Relaxed structures from a DFT study of interstitial F next to interstitial O in Ge (Fd-3m)

They can include metastable forms and reference structures, such as a clean host or a free molecule. Learned potentials proposed many of the starting structures, and made any amorphous part.

A periodic cell (FGe256O, charge +1), relaxed in HSE06:
258
Lattice="-11.372 11.372 11.372 11.372 -11.372 11.372 11.372 11.372 -11.372" pbc="T T T"
Ge 11.358 11.355 -8.553
Ge 12.794 7.105 -7.104
Ge 9.951 9.945 -7.104
Ge 8.529 5.686 -5.686
Ge 14.216 5.685 -5.684
Ge 11.373 8.525 -5.683
Ge 8.528 11.371 -5.69
Ge 12.793 4.265 -4.264
Ge 9.949 7.105 -4.263
Ge 12.791 9.94 -4.251
Ge 7.107 9.951 -4.265
Ge 4.265 12.795 -4.265
Ge 7.103 15.637 -4.266
Ge 4.264 18.476 -4.265
Ge 5.681 5.687 -2.852
Ge 8.525 2.849 -2.842
Ge 14.213 2.843 -2.845
Ge 11.371 5.685 -2.843
Ge 17.057 5.685 -2.844
Ge 8.526 8.527 -2.845
Ge 5.692 11.378 -2.844
Ge 2.846 14.217 -2.843
Ge 2.844 19.894 -2.844
Ge 7.101 1.425 -1.426
Ge 12.794 1.422 -1.421
Ge 4.251 4.248 -1.447
Ge 9.951 4.264 -1.421
Ge 15.634 4.265 -1.426
Ge 7.104 7.103 -1.422
Ge 12.791 7.106 -1.422
Ge 4.273 9.959 -1.419
Ge 9.947 9.951 -1.425
Ge 1.427 12.799 -1.42
Ge 7.111 12.799 -1.424
Ge 4.266 15.637 -1.421
Ge 1.426 18.474 -1.422
Ge 2.918 5.884 -0.18
Ge 8.525 0.003 -0.002
Ge 14.213 -0.001 -0.001
Ge 11.372 2.841 -0.003
Ge 17.051 2.839 -0.007
Ge 5.695 2.867 -0.001
Ge 8.533 5.689 -0.003
Ge 14.214 5.687 -0.005
Ge 5.709 8.543 0.005
Ge 11.372 8.532 -0.004
Ge 2.849 11.38 -0.002
Ge 8.535 11.38 -0.004
Ge 0.025 14.214 0.025
Ge 5.688 14.217 -0.001
Ge 2.846 17.056 0.003
O 1.039 3.158 1.039
Ge 1.314 4.864 1.314
Ge 21.205 1.307 1.41
Ge 4.295 1.39 1.379
Ge 9.954 1.416 1.418
Ge 15.634 1.42 1.419
Ge 7.125 4.266 1.43
Ge 12.794 4.264 1.409
Ge 18.464 4.266 1.417
Ge 4.293 7.135 1.441
Ge 9.952 7.111 1.418
Ge 15.633 7.105 1.421
Ge 12.791 9.95 1.422
Ge 1.421 9.968 1.421
Ge 7.121 9.964 1.424
Ge -1.42 12.799 1.427
Ge 4.268 12.798 1.423
Ge 1.438 15.638 1.439
Ge -1.423 18.474 1.426
Ge 1.417 21.303 1.417
F 2.589 4.388 2.589
Ge 8.535 -2.848 2.847
Ge 11.375 -0.002 2.841
Ge 17.051 -0.005 2.838
Ge 8.54 2.835 2.847
Ge 19.879 2.827 2.821
Ge 14.216 2.852 2.832
Ge 11.372 5.678 2.828
Ge 17.051 5.687 2.845
Ge 2.842 8.547 2.842
Ge 8.534 8.533 2.842
Ge 14.212 8.527 2.84
Ge -0.002 11.38 2.85
Ge 5.686 11.375 2.841
Ge -2.844 14.217 2.847
Ge 8.527 14.215 2.841
Ge 0.002 17.056 2.847
Ge -2.844 19.894 2.845
Ge 2.844 19.894 2.844
Ge 5.705 -0.016 2.852
Ge 5.704 5.665 2.864
Ge -0.181 5.884 2.918
Ge 2.854 14.216 2.855
Ge 3.2 2.601 3.201
Ge 12.793 1.436 4.247
Ge 12.796 7.089 4.245
Ge 7.107 -4.266 4.264
Ge 4.266 -1.429 4.266
Ge 9.963 -1.431 4.263
Ge 15.631 -1.421 4.261
Ge 1.378 1.389 4.295
Ge 7.14 1.404 4.277
Ge 18.471 1.415 4.264
Ge -1.448 4.248 4.251
Ge 9.957 4.264 4.261
Ge 15.635 4.262 4.265
Ge 1.441 7.135 4.293
Ge 7.116 7.112 4.268
Ge 9.954 9.95 4.265
Ge -1.42 9.959 4.273
Ge 4.269 9.956 4.269
Ge -4.266 12.795 4.265
Ge 1.422 12.798 4.268
Ge 7.105 12.794 4.262
Ge -1.421 15.637 4.267
Ge 4.273 15.638 4.273
Ge -4.265 18.476 4.265
Ge 4.483 4.244 4.484
Ge 8.527 -5.687 5.685
Ge 5.689 -2.846 5.69
Ge 11.379 -2.847 5.685
Ge 17.06 -2.839 5.679
Ge 2.852 -0.016 5.705
Ge 8.552 -0.017 5.695
Ge 14.217 0.026 5.661
Ge 11.377 2.847 5.683
Ge 17.056 2.842 5.685
Ge -0.001 2.867 5.695
Ge -2.853 5.687 5.681
Ge 2.864 5.665 5.704
Ge 8.54 5.682 5.687
Ge 14.215 5.684 5.684
Ge 0.004 8.543 5.709
Ge 5.685 8.527 5.686
Ge 11.371 8.499 5.658
Ge -2.844 11.378 5.692
Ge 2.84 11.375 5.687
Ge 8.52 11.368 5.679
Ge -0.001 14.217 5.689
Ge 5.691 14.213 5.691
Ge 5.841 2.787 5.842
Ge 7.111 -7.109 7.112
Ge 4.264 -4.266 7.108
Ge 9.945 -4.262 7.103
Ge 15.634 -4.257 7.097
Ge 7.11 -1.424 7.11
Ge 12.789 -1.379 7.069
Ge -1.426 1.425 7.102
Ge 4.277 1.404 7.14
Ge 9.958 1.43 7.108
Ge 1.43 4.266 7.125
Ge 12.797 4.264 7.107
Ge -1.422 7.104 7.105
Ge 4.267 7.112 7.117
Ge 9.957 7.099 7.104
Ge 7.106 9.946 7.106
Ge 12.799 9.901 7.063
Ge -4.266 9.951 7.107
Ge 1.423 9.964 7.121
Ge -1.424 12.799 7.111
Ge 4.261 12.794 7.105
Ge 9.944 12.787 7.097
Ge -4.266 15.637 7.104
Ge 7.195 4.279 7.195
Ge 11.347 11.287 8.45
Ge 8.535 -8.53 8.535
Ge 11.378 -5.678 8.516
Ge 2.847 -2.848 8.536
Ge 8.53 -2.842 8.53
Ge 14.229 -2.772 8.466
Ge -0.003 0.003 8.526
Ge 11.378 0.014 8.524
Ge -2.842 2.849 8.526
Ge 2.846 2.835 8.541
Ge -5.687 5.686 8.529
Ge -0.003 5.689 8.533
Ge 5.686 5.682 8.54
Ge 11.378 5.682 8.531
Ge -2.845 8.527 8.527
Ge 2.842 8.533 8.535
Ge 8.518 8.506 8.519
Ge -5.69 11.371 8.529
Ge -0.004 11.38 8.535
Ge 5.679 11.368 8.521
Ge 5.694 -0.017 8.552
Ge 8.584 2.84 8.585
Ge 12.77 -4.146 9.85
Ge 7.103 -4.262 9.946
Ge 9.938 -1.394 9.938
Ge -4.263 7.105 9.949
Ge 9.936 9.92 9.936
Ge -1.425 9.951 9.948
Ge 7.097 12.787 9.944
Ge 9.962 -7.095 9.962
Ge 4.263 -1.431 9.963
Ge 1.417 1.417 9.954
Ge 7.108 1.43 9.959
Ge -1.422 4.264 9.951
Ge 4.261 4.264 9.957
Ge 9.988 4.268 9.988
Ge 1.418 7.111 9.952
Ge 7.103 7.099 9.958
Ge -7.104 9.945 9.951
Ge 4.264 9.95 9.954
Ge 11.21 -8.829 11.21
Ge 8.45 11.287 11.348
Ge 8.515 -5.678 11.379
Ge 5.684 -2.847 11.38
Ge 11.36 -2.799 11.361
Ge 2.84 -0.002 11.375
Ge 8.523 0.014 11.378
Ge -0.004 2.841 11.372
Ge 5.682 2.847 11.378
Ge -2.843 5.685 11.372
Ge 2.827 5.678 11.372
Ge 8.531 5.682 11.379
Ge -5.684 8.525 11.374
Ge -0.005 8.532 11.372
Ge 5.657 8.499 11.372
Ge 11.365 8.515 11.366
Ge -8.553 11.355 11.359
Ge 9.849 -4.146 12.771
Ge 7.068 -1.379 12.79
Ge -1.422 1.423 12.794
Ge 4.247 1.436 12.793
Ge -4.264 4.265 12.793
Ge 1.408 4.264 12.794
Ge 7.107 4.264 12.798
Ge -7.104 7.105 12.794
Ge -1.422 7.106 12.791
Ge 4.245 7.089 12.796
Ge -4.252 9.94 12.792
Ge 1.421 9.95 12.791
Ge 7.063 9.901 12.8
Ge 8.465 -2.771 14.229
Ge -0.002 -0.001 14.214
Ge 5.66 0.026 14.218
Ge 2.831 2.852 14.216
Ge -5.684 5.685 14.217
Ge -0.006 5.687 14.215
Ge 5.683 5.684 14.216
Ge 2.839 8.527 14.213
Ge 7.096 -4.257 15.635
Ge 4.261 -1.421 15.632
Ge 1.419 1.42 15.634
Ge -1.426 4.265 15.634
Ge 4.264 4.262 15.636
Ge 1.421 7.105 15.633
Ge 5.679 -2.839 17.061
Ge 2.838 -0.005 17.051
Ge -0.007 2.839 17.052
Ge 5.685 2.842 17.057
Ge 2.845 5.687 17.051
Ge 4.264 1.415 18.472
Ge 1.417 4.266 18.464
Ge 2.82 2.827 19.879
Ge 1.41 1.307 21.206

A periodic cell (FGe256O, charge -1), relaxed in HSE06:
258
Lattice="-11.372 11.372 11.372 11.372 -11.372 11.372 11.372 11.372 -11.372" pbc="T T T"
Ge 8.524 8.528 -8.523
Ge 11.354 11.378 -8.536
Ge 12.792 7.113 -7.107
Ge 9.957 9.945 -7.106
Ge 7.114 12.801 -7.101
Ge 8.526 5.687 -5.684
Ge 14.211 5.689 -5.689
Ge 5.682 8.526 -5.682
Ge 11.366 8.523 -5.681
Ge 8.532 11.365 -5.687
Ge 5.685 14.214 -5.683
Ge 7.105 4.268 -4.262
Ge 12.791 4.267 -4.265
Ge 4.258 7.106 -4.26
Ge 9.951 7.103 -4.26
Ge 12.793 9.948 -4.266
Ge 7.105 9.952 -4.264
Ge 4.262 12.795 -4.263
Ge 9.948 12.793 -4.264
Ge 14.212 2.85 -2.84
Ge 5.677 5.682 -2.836
Ge 11.37 5.683 -2.838
Ge 8.529 8.53 -2.844
Ge 14.213 8.529 -2.844
Ge 5.68 11.371 -2.843
Ge 2.841 14.215 -2.841
Ge 8.526 14.214 -2.844
Ge 7.108 1.421 -1.423
Ge 12.794 1.437 -1.406
Ge 4.261 4.269 -1.396
Ge 9.948 4.261 -1.42
Ge 15.637 4.269 -1.422
Ge 1.419 7.075 -1.402
Ge 7.108 7.111 -1.422
Ge 12.794 7.106 -1.421
Ge 4.258 9.946 -1.425
Ge 9.953 9.953 -1.423
Ge 7.105 12.795 -1.422
Ge 4.262 15.64 -1.423
Ge 8.526 0 0.003
Ge 14.213 0.002 0.005
Ge 5.696 2.842 0.007
Ge 11.369 2.847 0.01
Ge 17.056 2.84 -0.005
Ge 8.529 5.687 -0.001
Ge 14.216 5.688 0.002
Ge 2.978 5.816 0.036
Ge 0.006 8.516 0.007
Ge 11.374 8.53 -0.001
Ge 5.743 8.591 -0.003
Ge 2.84 11.369 -0.002
Ge 8.553 11.398 -0.003
Ge 5.684 14.218 -0.002
Ge 2.842 17.063 -0.002
Ge -0.001 19.905 0
O 0.434 4.155 0.435
F 1.28 1.831 1.281
Ge 1.416 -1.41 1.416
Ge 7.105 -1.424 1.422
Ge 12.791 -1.42 1.425
Ge 21.209 1.336 1.427
Ge 4.266 1.423 1.413
Ge 9.948 1.42 1.426
Ge 15.638 1.421 1.422
Ge 7.11 4.272 1.428
Ge 12.795 4.264 1.423
Ge -1.403 7.075 1.42
Ge 9.953 7.106 1.417
Ge 1.424 9.949 1.424
Ge 7.145 9.99 1.423
Ge 4.259 12.796 1.415
Ge 1.41 15.641 1.411
Ge 4.368 7.204 1.451
Ge 1.652 4.587 1.653
Ge 2.834 -2.837 2.835
Ge 8.527 -2.843 2.842
Ge 14.213 -2.842 2.845
Ge 5.685 0.004 2.836
Ge 11.369 -0.002 2.848
Ge 17.061 0.003 2.846
Ge 8.526 2.842 2.847
Ge 14.215 2.841 2.844
Ge 11.37 5.679 2.837
Ge 8.535 8.531 2.837
Ge -0.003 11.369 2.841
Ge 5.689 11.384 2.836
Ge -2.842 14.215 2.842
Ge 2.824 14.215 2.824
Ge -0.002 17.063 2.842
Ge 2.852 2.832 2.853
Ge 5.703 5.695 2.867
Ge 2.861 8.557 2.862
Ge 0.035 5.816 2.978
Ge 4.236 15.639 4.237
Ge 7.107 -4.262 4.265
Ge 12.792 -4.261 4.267
Ge 18.474 -4.267 4.265
Ge 4.259 -1.416 4.26
Ge 9.949 -1.427 4.269
Ge 15.638 -1.419 4.267
Ge 1.412 1.423 4.267
Ge 7.104 1.421 4.269
Ge 12.793 1.419 4.266
Ge -1.397 4.269 4.262
Ge 4.28 4.258 4.281
Ge 9.951 4.261 4.266
Ge 15.64 4.262 4.262
Ge -4.261 7.106 4.259
Ge 7.123 7.114 4.274
Ge 12.796 7.093 4.25
Ge -1.426 9.946 4.259
Ge 9.954 9.945 4.254
Ge 4.275 9.973 4.276
Ge -4.264 12.795 4.263
Ge 1.414 12.796 4.26
Ge 7.101 12.801 4.254
Ge -1.424 15.64 4.263
Ge 1.45 7.204 4.369
Ge 5.644 14.216 5.645
Ge 8.527 -5.682 5.688
Ge 14.209 -5.687 5.688
Ge 11.366 -2.851 5.694
Ge 5.681 -2.839 5.682
Ge 2.835 0.004 5.686
Ge 8.527 -0.002 5.688
Ge 14.213 -0.003 5.69
Ge 0.006 2.842 5.697
Ge 11.372 2.84 5.688
Ge 5.702 2.854 5.703
Ge -2.837 5.682 5.678
Ge 2.866 5.695 5.704
Ge 8.536 5.685 5.693
Ge 14.217 5.681 5.682
Ge -5.683 8.526 5.683
Ge 5.688 8.531 5.689
Ge 11.372 8.506 5.662
Ge -0.004 8.59 5.744
Ge -2.843 11.371 5.681
Ge 2.836 11.384 5.69
Ge 8.517 11.361 5.661
Ge -5.684 14.214 5.686
Ge -0.003 14.218 5.685
Ge 7.046 15.64 7.047
Ge 12.781 -7.101 7.108
Ge 4.264 -4.262 7.107
Ge 9.964 -4.283 7.128
Ge 7.11 -1.428 7.111
Ge 12.793 -1.427 7.11
Ge 4.268 1.421 7.105
Ge 9.951 1.417 7.11
Ge -4.263 4.268 7.105
Ge 1.427 4.272 7.111
Ge 7.12 4.264 7.121
Ge 12.793 4.264 7.107
Ge -1.423 7.111 7.109
Ge 4.273 7.114 7.124
Ge 9.954 7.105 7.108
Ge 15.636 7.105 7.103
Ge 12.792 9.916 7.072
Ge -4.265 9.952 7.106
Ge 1.422 9.99 7.146
Ge 7.104 9.95 7.105
Ge -7.102 12.801 7.115
Ge -1.423 12.795 7.106
Ge 4.253 12.801 7.102
Ge 9.92 12.783 7.077
Ge 8.433 14.202 8.433
Ge 14.209 -8.518 8.523
Ge 5.687 -5.682 8.527
Ge 8.531 -2.854 8.532
Ge 14.196 -2.861 8.538
Ge 0.002 0 8.526
Ge 5.687 -0.002 8.527
Ge 11.37 -0.007 8.531
Ge 2.846 2.842 8.527
Ge 8.536 2.841 8.537
Ge -5.685 5.687 8.527
Ge -0.002 5.687 8.53
Ge 5.692 5.685 8.537
Ge 11.375 5.686 8.53
Ge -8.524 8.528 8.525
Ge -2.845 8.53 8.53
Ge 2.836 8.531 8.536
Ge 8.525 8.524 8.526
Ge 11.349 11.325 8.455
Ge -5.688 11.365 8.533
Ge 5.661 11.361 8.518
Ge -2.845 14.214 8.527
Ge 11.339 -5.742 8.567
Ge -0.004 11.398 8.554
Ge 9.873 -7.24 9.874
Ge 4.268 -1.427 9.95
Ge 1.425 1.42 9.949
Ge 12.79 1.419 9.949
Ge -1.42 4.261 9.949
Ge 12.793 7.112 9.948
Ge 9.942 9.946 9.943
Ge 7.076 12.783 9.92
Ge 7.127 -4.283 9.965
Ge 9.954 -1.434 9.955
Ge 7.109 1.417 9.952
Ge 4.265 4.261 9.952
Ge 9.951 4.266 9.952
Ge -4.26 7.103 9.952
Ge 1.416 7.106 9.954
Ge 7.107 7.105 9.955
Ge -7.107 9.945 9.958
Ge 4.253 9.945 9.954
Ge -1.424 9.953 9.954
Ge 11.247 -8.805 11.248
Ge 8.566 -5.741 11.34
Ge 5.693 -2.851 11.367
Ge 2.847 -0.002 11.37
Ge 8.53 -0.007 11.371
Ge 0.009 2.847 11.369
Ge 5.687 2.84 11.373
Ge 11.368 2.842 11.369
Ge -2.839 5.683 11.37
Ge 2.837 5.679 11.371
Ge 8.529 5.686 11.376
Ge -5.682 8.523 11.366
Ge -0.002 8.53 11.375
Ge 5.661 8.506 11.373
Ge 8.454 11.325 11.35
Ge -8.537 11.378 11.355
Ge 7.107 -7.101 12.782
Ge 4.266 -4.261 12.793
Ge 1.424 -1.42 12.792
Ge 7.109 -1.427 12.794
Ge -1.407 1.437 12.795
Ge 4.266 1.419 12.794
Ge 9.948 1.419 12.791
Ge -4.266 4.267 12.792
Ge 1.422 4.264 12.796
Ge 7.106 4.264 12.794
Ge -7.108 7.113 12.793
Ge -1.422 7.106 12.795
Ge 4.249 7.093 12.797
Ge 9.947 7.112 12.794
Ge 7.071 9.916 12.792
Ge 8.522 -8.518 14.209
Ge 5.687 -5.687 14.21
Ge 8.537 -2.861 14.197
Ge 2.845 -2.842 14.214
Ge 0.004 0.002 14.214
Ge 5.689 -0.003 14.214
Ge 2.843 2.841 14.216
Ge -2.841 2.85 14.213
Ge -5.69 5.689 14.212
Ge 0.001 5.688 14.217
Ge 5.681 5.681 14.218
Ge 4.266 -1.419 15.638
Ge 1.422 1.421 15.639
Ge -1.423 4.269 15.638
Ge 4.261 4.262 15.641
Ge 2.845 0.003 17.062
Ge -0.006 2.84 17.057
Ge 1.427 1.336 21.21

A periodic cell (FGe256O, charge +1), relaxed in r2SCAN:
258
Lattice="-11.3521 11.3521 11.3521 11.3521 -11.3521 11.3521 11.3521 11.3521 -11.3521" pbc="T T T"
Ge 11.339 11.335 -8.537
Ge 12.771 7.092 -7.092
Ge 9.933 9.927 -7.091
Ge 8.513 5.676 -5.676
Ge 14.191 5.674 -5.674
Ge 11.353 8.51 -5.673
Ge 8.513 11.351 -5.68
Ge 12.77 4.257 -4.256
Ge 9.931 7.092 -4.255
Ge 7.094 9.933 -4.258
Ge 4.257 12.772 -4.257
Ge 7.09 15.609 -4.258
Ge 4.256 18.443 -4.257
Ge 12.769 9.924 -4.246
Ge 8.51 2.844 -2.837
Ge 5.671 5.677 -2.848
Ge 11.351 5.675 -2.838
Ge 17.027 5.674 -2.839
Ge 8.511 8.512 -2.84
Ge 5.682 11.357 -2.839
Ge 2.841 14.192 -2.838
Ge 2.839 19.859 -2.838
Ge 7.088 1.422 -1.423
Ge 12.771 1.419 -1.419
Ge 4.243 4.24 -1.446
Ge 9.933 4.256 -1.419
Ge 15.606 4.257 -1.423
Ge 7.092 7.09 -1.419
Ge 12.768 7.094 -1.42
Ge 4.265 9.941 -1.417
Ge 9.929 9.933 -1.422
Ge 1.424 12.776 -1.417
Ge 7.098 12.776 -1.421
Ge 4.259 15.609 -1.418
Ge 1.423 18.442 -1.419
Ge 2.909 5.868 -0.182
Ge 8.51 0.003 -0.002
Ge 11.352 2.835 -0.004
Ge 17.021 2.834 -0.006
Ge 5.684 2.862 -0.001
Ge 8.518 5.679 -0.002
Ge 14.189 5.677 -0.006
Ge 5.696 8.525 0.005
Ge 11.352 8.517 -0.004
Ge 2.844 11.359 -0.001
Ge 8.518 11.358 -0.004
Ge 0.025 14.188 0.026
Ge 5.678 14.192 -0.001
Ge 2.841 17.026 0.003
O 1.057 3.125 1.058
Ge 1.304 4.846 1.305
Ge 21.167 1.302 1.41
Ge 4.282 1.393 1.377
Ge 9.936 1.413 1.415
Ge 15.606 1.417 1.416
Ge 7.112 4.258 1.428
Ge 12.771 4.256 1.405
Ge 18.431 4.258 1.415
Ge 4.281 7.117 1.438
Ge 9.934 7.098 1.416
Ge 15.605 7.092 1.419
Ge 1.418 9.95 1.419
Ge 7.107 9.944 1.421
Ge 12.768 9.932 1.419
Ge -1.418 12.776 1.425
Ge 4.26 12.775 1.421
Ge 1.436 15.61 1.437
Ge -1.42 18.442 1.424
Ge 1.414 21.267 1.415
F 2.587 4.406 2.589
Ge 8.519 -2.842 2.842
Ge 5.692 -0.013 2.847
Ge 11.355 -0.002 2.835
Ge 17.02 -0.006 2.833
Ge 8.525 2.829 2.842
Ge 14.191 2.847 2.826
Ge 19.843 2.821 2.816
Ge 11.351 5.667 2.822
Ge 17.02 5.677 2.84
Ge 2.836 8.528 2.836
Ge 8.519 8.518 2.837
Ge 14.187 8.511 2.834
Ge -0.002 11.359 2.845
Ge 5.676 11.353 2.836
Ge 11.35 11.351 2.837
Ge -2.839 14.192 2.842
Ge 8.511 14.189 2.837
Ge 0.002 17.026 2.842
Ge -2.839 19.859 2.84
Ge 2.838 19.86 2.839
Ge 5.693 5.654 2.86
Ge -0.183 5.868 2.91
Ge 2.85 14.19 2.851
Ge 3.188 2.605 3.189
Ge 12.77 1.434 4.239
Ge -1.447 4.24 4.244
Ge 12.773 7.075 4.238
Ge 7.094 -4.258 4.257
Ge 4.257 -1.426 4.258
Ge 9.945 -1.429 4.256
Ge 15.603 -1.42 4.253
Ge 1.376 1.393 4.283
Ge 7.128 1.4 4.271
Ge 18.438 1.411 4.257
Ge 9.939 4.256 4.254
Ge 15.607 4.254 4.257
Ge 1.437 7.117 4.282
Ge 7.103 7.099 4.26
Ge -1.418 9.941 4.266
Ge 4.26 9.937 4.261
Ge 9.936 9.932 4.258
Ge -4.258 12.772 4.258
Ge 1.42 12.775 4.261
Ge 7.092 12.771 4.255
Ge -1.419 15.609 4.259
Ge 4.266 15.61 4.267
Ge -4.258 18.443 4.257
Ge 4.477 4.233 4.478
Ge 11.351 8.483 5.648
Ge 8.512 -5.678 5.676
Ge 5.678 -2.841 5.679
Ge 11.359 -2.842 5.675
Ge 17.03 -2.835 5.669
Ge 2.846 -0.012 5.693
Ge 8.537 -0.018 5.685
Ge 14.192 0.026 5.65
Ge 11.357 2.841 5.673
Ge 17.026 2.836 5.675
Ge -0.002 2.862 5.685
Ge -2.849 5.677 5.671
Ge 2.859 5.654 5.693
Ge 8.525 5.672 5.677
Ge 14.19 5.674 5.674
Ge 0.004 8.525 5.697
Ge 5.675 8.511 5.676
Ge 8.505 11.348 5.67
Ge -2.84 11.357 5.683
Ge 2.835 11.353 5.677
Ge -0.002 14.192 5.679
Ge 5.683 14.187 5.684
Ge 5.833 2.78 5.833
Ge 7.101 -7.097 7.102
Ge 4.256 -4.258 7.095
Ge 9.927 -4.255 7.091
Ge 15.607 -4.25 7.084
Ge 7.097 -1.422 7.098
Ge 12.767 -1.376 7.056
Ge -1.424 1.422 7.089
Ge 4.27 1.4 7.129
Ge 9.941 1.427 7.096
Ge 1.427 4.258 7.113
Ge 12.775 4.256 7.095
Ge -1.42 7.09 7.092
Ge 4.259 7.099 7.104
Ge 9.94 7.086 7.091
Ge -4.259 9.933 7.095
Ge 1.421 9.944 7.108
Ge 7.093 9.928 7.094
Ge 12.777 9.882 7.05
Ge -1.422 12.776 7.099
Ge 4.254 12.771 7.093
Ge 9.926 12.765 7.086
Ge -4.259 15.609 7.091
Ge 7.183 4.271 7.184
Ge 14.204 -2.766 8.45
Ge 11.327 11.266 8.435
Ge 8.525 -8.514 8.526
Ge 11.359 -5.667 8.501
Ge 2.841 -2.842 8.519
Ge 8.515 -2.837 8.516
Ge -0.003 0.003 8.511
Ge 5.684 -0.019 8.538
Ge 11.358 0.014 8.509
Ge -2.838 2.844 8.511
Ge 2.841 2.829 8.526
Ge -5.677 5.676 8.514
Ge -0.003 5.679 8.518
Ge 5.676 5.672 8.525
Ge 11.358 5.671 8.517
Ge -2.841 8.512 8.512
Ge 2.836 8.518 8.52
Ge 8.503 8.491 8.504
Ge 5.669 11.348 8.506
Ge -5.681 11.351 8.514
Ge -0.005 11.359 8.519
Ge 2.836 14.189 8.512
Ge 8.57 2.834 8.571
Ge 12.749 -4.138 9.831
Ge 7.09 -4.255 9.928
Ge 4.255 -1.429 9.946
Ge 9.92 -1.392 9.921
Ge 1.414 1.413 9.937
Ge 7.096 1.427 9.942
Ge -1.42 4.256 9.934
Ge 4.253 4.256 9.94
Ge -4.256 7.093 9.932
Ge 1.415 7.098 9.935
Ge 7.09 7.086 9.941
Ge -7.092 9.927 9.934
Ge -1.423 9.933 9.93
Ge 4.257 9.932 9.937
Ge 9.918 9.902 9.919
Ge 7.085 12.765 9.927
Ge 9.953 -7.082 9.954
Ge 9.971 4.26 9.972
Ge 11.196 -8.821 11.197
Ge 11.34 -2.795 11.341
Ge 11.345 8.5 11.346
Ge -8.537 11.335 11.34
Ge 8.434 11.266 11.328
Ge 8.5 -5.668 11.36
Ge 5.674 -2.842 11.36
Ge 2.835 -0.002 11.355
Ge 8.508 0.013 11.358
Ge -0.005 2.835 11.352
Ge 5.672 2.841 11.358
Ge -2.839 5.675 11.352
Ge 2.822 5.667 11.352
Ge 8.516 5.671 11.359
Ge -5.674 8.51 11.354
Ge -0.005 8.517 11.352
Ge 5.647 8.483 11.352
Ge 2.836 11.351 11.351
Ge 9.83 -4.138 12.75
Ge 7.055 -1.376 12.768
Ge -1.42 1.419 12.772
Ge 4.238 1.434 12.771
Ge -4.257 4.257 12.771
Ge 1.405 4.256 12.772
Ge 7.094 4.256 12.775
Ge -7.092 7.092 12.772
Ge -1.421 7.094 12.769
Ge 4.237 7.075 12.774
Ge -4.247 9.924 12.77
Ge 1.418 9.932 12.769
Ge 7.049 9.882 12.777
Ge 8.449 -2.766 14.205
Ge 5.649 0.025 14.193
Ge 2.826 2.847 14.191
Ge -5.675 5.674 14.192
Ge -0.007 5.677 14.19
Ge 5.673 5.673 14.191
Ge 2.834 8.511 14.188
Ge 7.083 -4.25 15.608
Ge 4.253 -1.42 15.604
Ge 1.416 1.417 15.607
Ge -1.424 4.257 15.607
Ge 4.257 4.254 15.608
Ge 1.418 7.092 15.606
Ge 5.668 -2.835 17.031
Ge 2.832 -0.006 17.021
Ge -0.007 2.834 17.022
Ge 5.675 2.836 17.027
Ge 2.84 5.677 17.021
Ge 4.256 1.411 18.439
Ge 1.414 4.258 18.432
Ge 2.816 2.821 19.844
Ge 1.409 1.302 21.167
